Relaxed structures from a DFT study of P substituting for Si at the Σ3 (112)[1-10] symmetric tilt grain boundary in fluorite CoSi2

They can include metastable forms and reference structures, such as a clean host or a free molecule. Learned potentials proposed many of the starting structures, and made any amorphous part.

A periodic cell (Co66PSi131), relaxed in r2SCAN with the first 27 atoms held:
198
Lattice="11.276 0 0 0 9.2068 0 0 0 24.1439" pbc="T T T"
Si 0.94 2.665 0.966
Si 4.698 2.665 0.966
Si 8.457 2.665 0.966
Co 0.94 4.941 1.145
Co 4.698 4.941 1.145
Co 8.457 4.941 1.145
Si 0.94 7.253 1.174
Si 4.698 7.253 1.174
Si 8.457 7.253 1.174
Si 0.94 2.049 22.768
Si 4.698 2.049 22.768
Si 8.457 2.049 22.768
Si 0.94 6.707 22.861
Si 4.698 6.707 22.861
Si 8.457 6.707 22.861
Co 0.94 4.336 22.952
Co 4.698 4.336 22.952
Co 8.457 4.336 22.952
Si 2.819 5.311 23.992
Si 6.578 5.311 23.992
Si 10.336 5.311 23.992
Co 2.819 7.699 24.004
Co 6.578 7.699 24.004
Co 10.336 7.699 24.004
Si 2.819 0.884 24.141
Si 6.578 0.884 24.141
Si 10.336 0.884 24.141
Co 2.819 1.85 2
Co 6.577 1.851 2
Co 10.336 1.851 2
Si 2.818 8.721 2.094
Si 6.577 8.721 2.093
Si 10.335 8.721 2.093
Si 2.819 4.175 2.208
Si 6.578 4.176 2.208
Si 10.337 4.176 2.208
Si 0.939 1.129 3.191
Si 4.697 1.129 3.191
Si 8.456 1.129 3.189
Co 0.938 8.05 3.248
Co 4.697 8.05 3.248
Co 8.455 8.051 3.248
Si 0.939 5.714 3.268
Si 4.697 5.714 3.268
Si 8.456 5.714 3.268
Si 2.818 2.622 4.252
Si 6.576 2.622 4.251
Si 10.336 2.622 4.251
Co 2.818 4.937 4.348
Co 6.577 4.937 4.348
Co 10.336 4.937 4.348
Si 2.817 7.248 4.349
Si 6.576 7.248 4.349
Si 10.334 7.248 4.349
Co 0.94 1.876 5.352
Co 4.697 1.877 5.352
Co 8.456 1.877 5.35
Si 0.939 4.179 5.423
Si 4.698 4.179 5.423
Si 8.457 4.18 5.423
Si 0.938 8.777 5.42
Si 4.698 8.777 5.42
Si 8.456 8.777 5.419
Si 2.818 1.109 6.444
Si 6.577 1.107 6.44
Si 10.335 1.107 6.44
Si 2.817 5.711 6.511
Si 6.575 5.71 6.511
Si 10.334 5.71 6.511
Co 2.817 8.012 6.521
Co 6.577 8.011 6.522
Co 10.334 8.01 6.522
Si 0.937 2.647 7.53
Si 4.693 2.647 7.53
Si 8.453 2.649 7.526
Co 0.938 4.953 7.606
Co 4.696 4.953 7.606
Co 8.455 4.955 7.606
Si 0.937 7.247 7.61
Si 4.697 7.247 7.609
Si 8.455 7.248 7.617
Co 2.816 1.875 8.619
Co 6.574 1.872 8.609
Co 10.333 1.872 8.609
Si 2.817 4.168 8.673
Si 6.576 4.166 8.667
Si 10.333 4.167 8.668
Si 2.815 8.774 8.657
Si 6.574 8.769 8.661
Si 10.331 8.769 8.661
Si 0.936 1.102 9.647
Si 4.696 1.101 9.648
Si 8.454 1.104 9.636
Si 0.931 5.626 9.768
Si 4.698 5.625 9.768
Si 8.453 5.631 9.769
Co 0.934 8.025 9.839
Co 4.693 8.024 9.839
Co 8.451 8.032 9.855
Si 2.814 7.149 10.683
Si 6.569 7.152 10.713
Si 10.335 7.153 10.713
Si 2.815 2.494 10.799
Si 6.579 2.495 10.779
Si 10.328 2.495 10.779
Co 2.814 4.866 10.891
Co 6.577 4.861 10.88
Co 10.327 4.862 10.881
Co 0.926 1.513 11.93
Co 4.706 1.513 11.93
Co 8.454 1.497 11.921
Si 0.922 3.889 11.92
Si 4.707 3.89 11.919
Si 8.453 3.88 11.943
Si 0.949 8.319 12.068
Si 4.681 8.319 12.068
Si 8.453 8.318 12.078
Si 2.813 6.485 12.999
Si 6.556 6.56 13.066
Si 10.347 6.559 13.065
Si 2.815 1.911 13.249
Si 6.59 1.979 13.242
Si 10.317 1.978 13.242
Co 2.816 4.215 13.219
Co 6.57 4.293 13.234
Co 10.336 4.293 13.234
Si 0.905 0.501 14.137
Si 4.726 0.502 14.136
Co 0.987 7.366 14.093
Co 4.639 7.366 14.094
Co 8.451 7.365 14.086
Si 8.453 0.494 14.159
Si 0.951 5.022 14.283
Si 4.68 5.022 14.283
Si 8.453 5.038 14.289
Co 2.815 1.057 15.318
Co 6.576 1.158 15.315
Co 10.33 1.158 15.315
Si 2.816 3.438 15.341
Si 6.576 3.491 15.343
Si 10.331 3.491 15.343
P 2.814 8.041 15.268
Si 6.564 8.079 15.268
Si 10.341 8.078 15.268
Si 0.915 6.549 16.34
Si 4.717 6.549 16.341
Si 8.454 6.58 16.331
Si 0.94 1.933 16.417
Si 4.69 1.933 16.417
Si 8.454 1.956 16.423
Co 0.946 4.244 16.416
Co 4.686 4.244 16.416
Co 8.454 4.266 16.424
Co 2.816 7.334 17.372
Co 6.574 7.322 17.427
Co 10.335 7.321 17.427
Si 2.817 0.437 17.526
Si 6.577 0.422 17.487
Si 10.333 0.421 17.487
Si 2.816 5.02 17.49
Si 6.571 5.015 17.496
Si 10.337 5.015 17.496
Si 0.94 8.091 18.51
Si 4.692 8.091 18.51
Si 8.454 8.092 18.516
Co 0.935 1.188 18.595
Co 4.698 1.189 18.595
Co 8.454 1.187 18.591
Si 0.938 3.487 18.584
Si 4.698 3.488 18.585
Si 8.456 3.488 18.585
Si 6.578 6.548 19.603
Si 10.336 6.548 19.603
Si 2.819 6.559 19.581
Si 2.816 1.96 19.686
Si 6.577 1.951 19.683
Si 10.332 1.951 19.683
Co 6.576 4.243 19.676
Co 10.336 4.243 19.676
Co 2.817 4.253 19.669
Si 0.94 0.426 20.732
Si 4.7 0.426 20.732
Si 8.458 0.424 20.729
Si 0.939 5.034 20.739
Si 4.697 5.034 20.739
Si 8.456 5.031 20.739
Co 0.944 7.325 20.679
Co 4.696 7.325 20.679
Co 8.458 7.323 20.686
Si 2.82 8.099 21.716
Si 6.577 8.097 21.715
Si 10.34 8.097 21.715
Si 2.819 3.574 21.833
Si 6.578 3.569 21.837
Si 10.337 3.569 21.837
Co 2.819 1.174 21.909
Co 6.578 1.171 21.912
Co 10.336 1.171 21.912

A periodic cell (Co66PSi131), relaxed in r2SCAN with the first 27 atoms held:
198
Lattice="11.276 0 0 0 9.2068 0 0 0 24.1439" pbc="T T T"
Si 0.94 2.665 0.966
Si 4.698 2.665 0.966
Si 8.457 2.665 0.966
Co 0.94 4.941 1.145
Co 4.698 4.941 1.145
Co 8.457 4.941 1.145
Si 0.94 7.253 1.174
Si 4.698 7.253 1.174
Si 8.457 7.253 1.174
Si 0.94 2.049 22.768
Si 4.698 2.049 22.768
Si 8.457 2.049 22.768
Si 0.94 6.707 22.861
Si 4.698 6.707 22.861
Si 8.457 6.707 22.861
Co 0.94 4.336 22.952
Co 4.698 4.336 22.952
Co 8.457 4.336 22.952
Si 2.819 5.311 23.992
Si 6.578 5.311 23.992
Si 10.336 5.311 23.992
Co 2.819 7.699 24.004
Co 6.578 7.699 24.004
Co 10.336 7.699 24.004
Si 2.819 0.884 24.141
Si 6.578 0.884 24.141
Si 10.336 0.884 24.141
Co 2.819 1.85 1.999
Co 6.578 1.851 2
Co 10.336 1.851 2
Si 2.818 8.722 2.093
Si 6.577 8.721 2.094
Si 10.335 8.721 2.094
Si 2.819 4.175 2.206
Si 6.578 4.176 2.211
Si 10.337 4.176 2.211
Si 0.939 1.13 3.189
Si 4.698 1.129 3.189
Si 8.456 1.126 3.19
Co 8.456 8.047 3.249
Co 0.937 8.051 3.248
Co 4.698 8.05 3.248
Si 0.938 5.715 3.266
Si 4.699 5.715 3.266
Si 8.456 5.709 3.272
Si 2.818 2.623 4.249
Si 6.579 2.619 4.251
Si 10.333 2.619 4.251
Co 2.819 4.941 4.343
Si 2.817 7.257 4.347
Co 6.573 4.933 4.356
Co 10.341 4.933 4.356
Si 6.576 7.244 4.35
Si 10.335 7.244 4.35
Co 0.938 1.876 5.351
Co 4.699 1.876 5.35
Co 8.457 1.87 5.353
Si 0.945 4.18 5.427
Si 4.693 4.18 5.427
Si 8.457 4.175 5.423
Si 0.937 8.779 5.418
Si 4.699 8.779 5.418
Si 8.456 8.768 5.423
Si 6.58 1.099 6.443
Si 10.332 1.099 6.443
Si 2.818 1.124 6.451
Si 2.817 5.742 6.478
Si 6.558 5.7 6.523
Si 10.351 5.7 6.522
Co 2.818 8.031 6.526
Co 6.57 8.001 6.524
Co 10.341 8.001 6.524
Si 0.909 2.633 7.514
Si 4.721 2.633 7.514
Si 8.453 2.646 7.529
Co 0.987 4.94 7.627
Co 4.649 4.94 7.627
Co 8.456 4.951 7.604
Si 0.945 7.248 7.613
Si 4.69 7.248 7.614
Si 8.455 7.244 7.608
Co 6.576 1.875 8.616
Co 10.331 1.876 8.616
Co 2.815 1.951 8.621
P 2.818 4.179 8.647
Si 6.571 4.171 8.667
Si 10.34 4.171 8.667
Si 2.815 8.806 8.661
Si 6.573 8.774 8.657
Si 10.332 8.775 8.657
Si 0.939 1.119 9.652
Si 4.692 1.119 9.652
Si 8.454 1.104 9.651
Si 8.453 5.637 9.762
Si 0.915 5.659 9.773
Si 4.715 5.659 9.773
Co 0.94 8.042 9.838
Co 4.689 8.042 9.839
Co 8.452 8.031 9.835
Si 2.814 7.146 10.702
Si 6.576 7.167 10.703
Si 10.329 7.167 10.703
Si 2.815 2.463 10.833
Si 6.579 2.499 10.791
Si 10.328 2.499 10.791
Co 2.815 4.825 10.795
Co 6.577 4.874 10.876
Co 10.328 4.875 10.876
Co 0.927 1.503 11.942
Co 4.705 1.502 11.942
Co 8.454 1.517 11.938
Si 0.932 3.896 11.905
Si 4.699 3.895 11.905
Si 8.454 3.901 11.92
Si 0.929 8.325 12.07
Si 4.701 8.325 12.07
Si 8.453 8.336 12.066
Si 6.574 6.548 13.042
Si 10.331 6.548 13.042
Si 2.814 6.551 13.05
Co 2.817 4.27 13.181
Co 6.574 4.272 13.215
Co 10.335 4.272 13.215
Si 2.815 1.948 13.254
Si 6.576 1.959 13.252
Si 10.33 1.959 13.252
Co 0.935 7.359 14.074
Co 4.694 7.358 14.075
Co 8.453 7.362 14.071
Si 0.933 0.486 14.169
Si 4.698 0.486 14.169
Si 8.453 0.489 14.167
Si 0.942 5.032 14.27
Si 4.69 5.032 14.27
Si 8.454 5.035 14.279
Co 2.815 1.158 15.32
Co 6.575 1.159 15.323
Co 10.332 1.159 15.323
Si 2.816 3.497 15.321
Si 6.574 3.495 15.337
Si 10.334 3.495 15.337
Si 2.815 8.08 15.266
Si 6.575 8.08 15.265
Si 10.332 8.08 15.265
Si 0.937 6.583 16.323
Si 4.695 6.583 16.323
Si 8.454 6.585 16.323
Si 0.937 1.96 16.421
Si 4.694 1.96 16.421
Si 8.454 1.961 16.423
Co 0.941 4.27 16.409
Co 4.691 4.269 16.409
Co 8.454 4.271 16.416
Co 2.816 7.328 17.425
Co 6.575 7.327 17.425
Co 10.334 7.327 17.425
Si 2.817 0.427 17.489
Si 6.576 0.426 17.49
Si 10.335 0.426 17.49
Si 2.816 5.026 17.493
Si 6.572 5.025 17.491
Si 10.337 5.025 17.491
Si 0.938 8.096 18.516
Si 4.696 8.096 18.516
Si 8.455 8.095 18.516
Co 0.937 1.192 18.591
Co 4.696 1.192 18.591
Co 8.454 1.191 18.592
Si 0.939 3.494 18.574
Si 4.696 3.494 18.575
Si 8.456 3.493 18.578
Si 2.819 6.553 19.601
Si 6.577 6.552 19.601
Si 10.336 6.552 19.601
Si 2.817 1.956 19.681
Si 6.575 1.955 19.681
Si 10.334 1.956 19.681
Co 2.818 4.247 19.673
Co 6.575 4.247 19.672
Co 10.336 4.247 19.672
Si 0.941 0.427 20.728
Si 4.699 0.427 20.728
Si 8.458 0.427 20.729
Si 0.939 5.033 20.738
Si 4.697 5.033 20.738
Si 8.456 5.033 20.737
Co 0.941 7.325 20.686
Co 4.699 7.325 20.686
Co 8.458 7.325 20.686
Si 2.821 8.099 21.716
Si 6.579 8.099 21.716
Si 10.338 8.099 21.716
Si 2.819 3.571 21.834
Si 6.578 3.571 21.834
Si 10.337 3.571 21.834
Co 2.819 1.172 21.91
Co 6.578 1.173 21.91
Co 10.337 1.173 21.91

A slab (Co66PSi131), relaxed in r2SCAN with the first 27 atoms held:
198
Lattice="11.276 0 0 0 9.2068 0 0 0 36.63" pbc="T T F"
Si 0.942 2.056 15.955
Si 4.701 2.056 15.955
Si 8.459 2.056 15.955
Co 0.942 4.343 16.138
Co 4.701 4.343 16.138
Co 8.459 4.343 16.138
Si 0.942 6.712 16.061
Si 4.701 6.712 16.061
Si 8.459 6.712 16.061
Si 2.821 5.323 17.182
Si 6.58 5.323 17.182
Si 10.339 5.323 17.182
Co 2.821 7.716 17.198
Co 6.58 7.716 17.198
Co 10.339 7.716 17.198
Si 2.821 0.9 17.333
Si 6.58 0.9 17.333
Si 10.339 0.9 17.333
Si 0.942 2.677 18.299
Si 4.701 2.677 18.299
Si 8.459 2.677 18.299
Co 0.942 4.953 18.475
Co 4.701 4.953 18.475
Co 8.459 4.953 18.475
Si 0.942 7.269 18.515
Si 4.701 7.269 18.515
Si 8.459 7.269 18.515
P 2.827 1.815 6.447
Co 2.831 4.06 6.477
Co 6.562 4.145 6.476
Co 10.376 4.145 6.477
Si 2.828 6.378 6.539
Si 6.57 6.381 6.544
Si 10.362 6.381 6.545
Si 1.009 0.421 7.403
Si 4.64 0.423 7.404
Si 8.468 4.937 7.4
Si 0.972 4.958 7.431
Si 4.688 4.957 7.43
Co 0.963 7.307 7.382
Co 4.694 7.307 7.383
Co 8.466 7.257 7.387
Si 8.463 0.356 7.501
Co 6.558 1.194 8.417
Co 10.37 1.197 8.414
Si 2.828 8.109 8.495
Si 6.592 8.099 8.458
Si 10.341 8.1 8.457
Co 2.825 1.193 8.623
Si 2.824 3.45 8.604
Si 6.573 3.451 8.568
Si 10.347 3.451 8.568
Si 0.933 1.937 9.622
Si 4.719 1.937 9.62
Si 8.464 1.929 9.561
Co 8.463 4.241 9.608
Co 0.945 4.253 9.621
Co 4.705 4.254 9.621
Si 0.952 6.546 9.552
Si 4.696 6.546 9.552
Si 8.463 6.535 9.554
Si 6.58 0.437 10.619
Si 10.344 0.438 10.617
Co 6.581 7.331 10.618
Co 10.344 7.332 10.617
Si 2.824 0.413 10.727
Si 2.826 5.022 10.687
Si 6.585 5.027 10.671
Si 10.341 5.027 10.67
Co 2.825 7.31 10.651
Co 8.462 1.184 11.746
Si 0.939 8.097 11.719
Si 4.709 8.097 11.72
Si 8.463 8.1 11.704
Co 0.92 1.181 11.793
Co 4.727 1.182 11.793
Si 0.938 3.478 11.783
Si 4.704 3.479 11.782
Si 8.459 3.48 11.772
Si 2.821 6.545 12.818
Si 6.579 6.555 12.799
Si 10.339 6.556 12.798
Si 2.823 1.941 12.866
Si 6.597 1.951 12.865
Si 10.327 1.951 12.865
Co 2.822 4.238 12.865
Co 6.586 4.25 12.857
Co 10.334 4.25 12.857
Si 0.938 0.429 13.927
Si 4.705 0.428 13.926
Si 8.459 0.434 13.902
Si 0.941 5.032 13.924
Si 4.704 5.032 13.924
Si 8.461 5.038 13.924
Co 0.941 7.325 13.887
Co 4.703 7.325 13.888
Co 8.459 7.329 13.878
Si 2.822 8.104 14.909
Si 6.583 8.105 14.908
Si 10.337 8.105 14.908
Si 2.821 3.573 15.027
Si 6.581 3.575 15.022
Si 10.337 3.575 15.022
Co 2.821 1.177 15.101
Co 6.584 1.179 15.1
Co 10.335 1.179 15.1
Co 2.821 1.868 19.336
Co 6.581 1.869 19.338
Co 10.338 1.869 19.337
Si 2.822 8.74 19.429
Si 6.582 8.741 19.43
Si 10.338 8.741 19.43
Si 2.821 4.191 19.543
Si 6.58 4.193 19.545
Si 10.338 4.193 19.544
Si 0.941 1.147 20.529
Si 4.701 1.147 20.529
Si 8.459 1.147 20.535
Si 0.943 5.731 20.595
Si 4.701 5.731 20.594
Si 8.46 5.731 20.595
Co 0.941 8.07 20.585
Co 4.702 8.07 20.584
Co 8.46 8.069 20.588
Si 2.823 2.642 21.592
Si 6.583 2.645 21.595
Si 10.338 2.645 21.594
Co 2.822 4.958 21.677
Co 6.58 4.963 21.679
Co 10.339 4.963 21.679
Si 2.821 7.263 21.673
Si 6.579 7.268 21.68
Si 10.339 7.268 21.68
Co 0.94 1.9 22.69
Co 4.704 1.9 22.69
Co 8.461 1.9 22.698
Si 8.459 4.193 22.749
Si 0.941 4.196 22.752
Si 4.7 4.196 22.752
Si 0.942 8.808 22.755
Si 4.704 8.808 22.755
Si 8.461 8.808 22.759
Si 2.821 1.134 23.793
Si 6.58 1.142 23.812
Si 10.339 1.142 23.812
Si 2.825 5.729 23.84
Si 6.582 5.735 23.843
Si 10.344 5.735 23.843
Co 2.823 8.036 23.828
Co 6.58 8.043 23.843
Co 10.341 8.043 23.843
Si 0.94 2.658 24.88
Si 4.71 2.657 24.88
Si 8.463 2.652 24.894
Co 8.463 4.95 24.916
Co 0.944 4.952 24.924
Co 4.705 4.952 24.924
Si 0.947 7.254 24.906
Si 4.698 7.253 24.906
Si 8.46 7.252 24.907
Co 2.824 1.893 25.959
Co 6.577 1.887 26.002
Co 10.347 1.888 26.002
Si 2.824 4.197 26.02
Si 6.586 4.198 26.016
Si 10.339 4.199 26.015
Si 2.824 8.79 25.991
Si 6.581 8.786 26.011
Si 10.343 8.787 26.012
Si 0.962 1.143 27.069
Si 4.684 1.141 27.068
Si 8.461 1.137 27.075
Si 0.942 5.731 27.073
Si 4.712 5.729 27.073
Si 8.464 5.723 27.064
Co 0.953 8.024 27.079
Co 4.692 8.022 27.079
Co 8.46 8.019 27.076
Si 2.828 2.684 28.116
Si 6.564 2.667 28.156
Si 10.366 2.668 28.156
Co 2.827 5.003 28.186
Co 6.594 4.983 28.186
Co 10.335 4.984 28.184
Si 6.578 7.255 28.235
Si 10.341 7.256 28.232
Si 2.819 7.253 28.28
Si 8.464 4.124 29.138
Si 0.932 4.152 29.117
Si 4.72 4.15 29.117
Si 4.724 8.85 29.122
Si 8.465 8.832 29.135
Si 0.938 8.851 29.123
Co 8.466 1.839 29.286
Co 1.001 1.867 29.252
Co 4.655 1.864 29.252
Si 6.542 1.242 30.208
Si 10.392 1.24 30.207

A slab (Co66PSi131), relaxed in r2SCAN with the first 27 atoms held:
198
Lattice="11.276 0 0 0 9.2068 0 0 0 36.63" pbc="T T F"
Si 0.942 2.056 15.955
Si 4.701 2.056 15.955
Si 8.459 2.056 15.955
Co 0.942 4.343 16.138
Co 4.701 4.343 16.138
Co 8.459 4.343 16.138
Si 0.942 6.712 16.061
Si 4.701 6.712 16.061
Si 8.459 6.712 16.061
Si 2.821 5.323 17.182
Si 6.58 5.323 17.182
Si 10.339 5.323 17.182
Co 2.821 7.716 17.198
Co 6.58 7.716 17.198
Co 10.339 7.716 17.198
Si 2.821 0.9 17.333
Si 6.58 0.9 17.333
Si 10.339 0.9 17.333
Si 0.942 2.677 18.299
Si 4.701 2.677 18.299
Si 8.459 2.677 18.299
Co 0.942 4.953 18.475
Co 4.701 4.953 18.475
Co 8.459 4.953 18.475
Si 0.942 7.269 18.515
Si 4.701 7.269 18.515
Si 8.459 7.269 18.515
Co 2.831 4.142 6.496
Co 6.589 4.142 6.496
Co 10.348 4.142 6.496
Si 2.828 6.378 6.549
Si 6.587 6.378 6.549
Si 10.345 6.378 6.549
Si 0.95 4.95 7.436
Si 4.709 4.95 7.436
Si 8.468 4.95 7.436
Co 0.949 7.263 7.413
Co 4.707 7.263 7.413
Co 8.466 7.263 7.412
Si 0.945 0.349 7.507
Si 4.704 0.349 7.507
Si 8.463 0.349 7.507
Co 2.826 1.197 8.455
Co 6.584 1.197 8.455
Co 10.343 1.197 8.455
Si 2.828 8.096 8.473
Si 6.587 8.096 8.473
Si 10.345 8.096 8.473
Si 2.823 3.447 8.588
Si 6.581 3.447 8.588
Si 10.34 3.447 8.588
Si 0.947 1.938 9.591
Si 4.705 1.938 9.591
Si 8.464 1.938 9.591
Co 0.945 4.245 9.637
Co 4.704 4.245 9.636
Co 8.463 4.245 9.636
Si 0.945 6.537 9.575
Si 4.703 6.537 9.575
Si 8.462 6.537 9.575
Si 2.824 0.435 10.634
Si 6.583 0.435 10.634
Si 10.341 0.435 10.634
Co 2.825 7.328 10.639
Co 6.583 7.328 10.638
Co 10.342 7.328 10.638
Si 2.825 5.026 10.681
Si 6.584 5.026 10.681
Si 10.343 5.026 10.681
Si 0.946 8.1 11.716
Si 4.704 8.1 11.716
Si 8.463 8.1 11.716
Co 0.945 1.181 11.765
Co 4.703 1.181 11.765
Co 8.462 1.181 11.765
Si 0.942 3.476 11.793
Si 4.7 3.476 11.793
Si 8.459 3.476 11.793
Si 2.821 6.553 12.812
Si 6.579 6.553 12.812
Si 10.338 6.553 12.812
Si 2.824 1.945 12.858
Si 6.582 1.945 12.858
Si 10.341 1.945 12.858
Co 2.822 4.247 12.864
Co 6.58 4.246 12.864
Co 10.339 4.247 12.864
Si 0.942 0.434 13.914
Si 4.7 0.434 13.914
Si 8.459 0.434 13.914
Si 0.943 5.036 13.927
Si 4.702 5.036 13.927
Si 8.46 5.036 13.927
Co 0.942 7.33 13.887
Co 4.7 7.33 13.887
Co 8.459 7.33 13.887
Si 2.822 8.108 14.909
Si 6.581 8.108 14.909
Si 10.339 8.108 14.909
Si 2.821 3.575 15.026
Si 6.58 3.575 15.026
Si 10.338 3.575 15.026
Co 2.822 1.182 15.096
Co 6.58 1.182 15.096
Co 10.339 1.182 15.096
Co 2.821 1.869 19.337
Co 6.58 1.869 19.336
Co 10.339 1.869 19.336
Si 2.821 8.741 19.43
Si 6.58 8.741 19.43
Si 10.338 8.741 19.43
Si 2.821 4.192 19.542
Si 6.58 4.192 19.542
Si 10.338 4.192 19.542
Si 0.942 1.147 20.531
Si 4.7 1.147 20.531
Si 8.459 1.146 20.528
Si 0.942 5.734 20.594
Si 4.7 5.734 20.594
Si 8.459 5.732 20.593
Co 0.942 8.07 20.586
Co 4.7 8.07 20.586
Co 8.459 8.069 20.587
Si 2.822 2.645 21.593
Si 6.58 2.643 21.593
Si 10.34 2.644 21.593
Co 2.821 4.963 21.677
Co 6.579 4.962 21.675
Co 10.338 4.962 21.675
Si 2.821 7.269 21.682
Si 6.579 7.267 21.679
Si 10.339 7.268 21.679
Co 0.944 1.901 22.691
Co 4.699 1.901 22.691
Co 8.46 1.897 22.686
Si 0.941 4.194 22.747
Si 4.699 4.194 22.747
Si 8.458 4.189 22.74
Si 0.947 8.81 22.756
Si 4.698 8.809 22.756
Si 8.46 8.806 22.756
Si 2.82 1.144 23.807
Si 6.579 1.141 23.798
Si 10.338 1.141 23.798
Si 2.824 5.735 23.842
Si 6.58 5.731 23.841
Si 10.344 5.731 23.841
Co 2.822 8.043 23.849
Co 6.574 8.041 23.842
Co 10.345 8.042 23.843
Si 0.946 2.656 24.882
Si 4.702 2.655 24.882
Si 8.462 2.651 24.878
Co 8.462 4.945 24.904
Co 0.947 4.953 24.915
Co 4.702 4.952 24.914
Si 8.459 7.246 24.894
Si 0.944 7.255 24.92
Si 4.699 7.254 24.92
Co 2.824 1.886 25.998
Co 6.582 1.885 25.982
Co 10.341 1.885 25.982
Si 2.824 4.2 26.007
Si 6.583 4.194 26.005
Si 10.339 4.195 26.005
Si 2.823 8.787 26.014
Si 6.576 8.789 26.006
Si 10.345 8.789 26.007
Si 8.464 5.715 27.049
Si 0.938 1.136 27.054
Si 4.708 1.136 27.054
Si 8.461 1.13 27.054
Si 0.944 5.715 27.063
Si 4.709 5.714 27.063
Co 0.941 8.019 27.114
Co 4.701 8.018 27.113
Co 8.459 8.014 27.059
Si 2.827 2.687 28.14
Si 6.585 2.668 28.144
Si 10.344 2.669 28.144
Co 2.827 4.981 28.192
Co 6.594 4.979 28.181
Co 10.334 4.98 28.181
Si 2.82 7.22 28.205
Si 6.597 7.226 28.178
Si 10.319 7.227 28.178
Si 0.933 4.148 29.128
Si 4.72 4.147 29.128
Si 8.464 4.116 29.142
Si 8.467 8.819 29.131
Co 0.972 1.876 29.24
Co 4.682 1.874 29.241
Si 0.983 8.85 29.161
Si 4.68 8.849 29.157
Co 8.466 1.84 29.252
Si 6.566 1.093 30.128
Si 10.367 1.088 30.125
P 2.827 1.172 30.132
